Relaxed surfaces of ThK4O4 (P-421c)

Miller indices refer to the conventional cell with roughly a = 7.6 Å, c = 6.7 Å. A slab's termination, or an adsorbate's site, needn't be the most stable one. Unless it was free, the lattice is the bulk crystal's, which may come from another functional.

A (110) slab (16 K, 16 O and 4 Th atoms), relaxed in r2SCAN+rVV10:
36
Lattice="6.5839 0 0 0 10.5119 0 0 0 24.7283" pbc="T T F"
K 6.266 1.517 7.721
K 2.974 3.739 7.721
O 1.582 5.823 8.443
O 4.874 9.944 8.443
K 3.649 7.422 8.622
K 0.357 8.346 8.622
O 1.899 1.773 9.014
O 5.191 3.482 9.014
Th 3.31 0.216 9.752
Th 0.018 5.04 9.752
O 5.487 6.82 10.394
O 2.195 8.948 10.394
K 0.107 1.848 11.004
K 3.399 3.408 11.004
O 4.354 0.768 11.566
O 1.062 4.488 11.566
K 2.947 6.478 11.619
K 6.239 9.29 11.619
K 6.239 6.478 13.109
K 2.947 9.29 13.109
O 1.062 0.768 13.162
O 4.354 4.488 13.162
K 3.399 1.848 13.725
K 0.107 3.408 13.725
O 2.195 6.82 14.335
O 5.487 8.948 14.335
Th 0.018 0.216 14.977
Th 3.31 5.04 14.977
O 5.191 1.773 15.715
O 1.899 3.482 15.715
K 0.357 7.422 16.106
K 3.649 8.346 16.106
O 4.874 5.823 16.285
O 1.582 9.944 16.285
K 2.974 1.517 17.007
K 6.266 3.739 17.007

A (100) slab (16 K, 16 O and 4 Th atoms), relaxed in r2SCAN+rVV10 with the first 18 atoms held:
36
Lattice="6.5839 0 0 0 7.433 0 0 0 31.2742" pbc="T T F"
O 4.506 4.409 12.085
K 3.017 6.961 12.315
O 2.078 2.023 13.086
K 6.309 5.969 13.307
Th 3.292 3.717 13.779
K 6.309 1.464 14.251
O 2.078 5.41 14.472
K 3.017 0.472 15.243
O 4.506 3.024 15.472
O 5.37 6.74 15.802
K 0.275 4.188 16.031
O 1.214 1.693 16.803
K 3.567 5.181 17.024
Th 0 0 17.495
K 3.567 2.252 17.967
O 1.214 5.74 18.188
K 0.275 3.245 18.96
O 5.37 0.693 19.189
K 2.759 0.818 7.597
O 4.541 7.212 8.909
O 1.184 1.588 9.365
K 3.361 5.107 9.759
Th 6.414 0 10.068
K 3.444 1.992 10.707
O 1.139 5.821 10.767
K 0.269 3.335 11.305
O 5.444 0.738 11.857
O 4.432 4.454 19.417
K 3.023 7.051 19.969
O 2.153 2.105 20.507
K 6.432 5.709 20.567
Th 3.462 3.716 21.206
K 6.515 1.391 21.515
O 2.108 5.305 21.91
O 5.335 3.496 22.365
K 0.533 4.535 23.677

A (110) slab (24 K, 24 O and 6 Th atoms), relaxed in r2SCAN+rVV10 with the first 26 atoms held:
54
Lattice="6.5839 0 0 0 10.5119 0 0 0 29.9843" pbc="T T F"
O 4.506 0.708 11.423
O 1.214 4.548 11.423
K 3.017 6.515 11.662
K 6.309 9.253 11.662
K 6.309 6.515 13.066
K 3.017 9.253 13.066
O 1.214 0.708 13.305
O 4.506 4.548 13.305
K 3.567 1.926 13.733
K 0.275 3.33 13.733
O 2.078 6.943 14.284
O 5.37 8.825 14.284
Th 0 0 14.992
Th 3.292 5.256 14.992
O 5.37 1.687 15.7
O 2.078 3.569 15.7
K 0.275 7.182 16.251
K 3.567 8.586 16.251
O 4.506 5.964 16.679
O 1.214 9.804 16.679
K 3.017 1.259 16.918
K 6.309 3.997 16.918
K 6.309 1.259 18.322
K 3.017 3.997 18.322
O 1.214 5.964 18.561
O 4.506 9.804 18.561
K 6.316 1.522 7.7
K 3.024 3.734 7.7
O 1.572 5.851 8.269
O 4.863 9.917 8.269
K 3.663 7.385 8.549
K 0.371 8.383 8.549
O 1.965 1.759 8.995
O 5.257 3.496 8.995
Th 3.377 0.173 9.657
Th 0.085 5.083 9.657
O 5.515 6.829 10.351
O 2.223 8.939 10.351
K 0.271 1.84 11.019
K 3.563 3.416 11.019
K 3.563 7.096 18.966
K 0.271 8.671 18.966
O 2.223 1.573 19.633
O 5.515 3.683 19.633
Th 0.085 5.429 20.327
Th 3.377 10.339 20.327
O 5.257 7.015 20.989
O 1.965 8.752 20.989
K 0.371 2.129 21.436
K 3.663 3.127 21.436
O 4.863 0.595 21.715
O 1.572 4.661 21.715
K 3.024 6.778 22.284
K 6.316 8.99 22.284
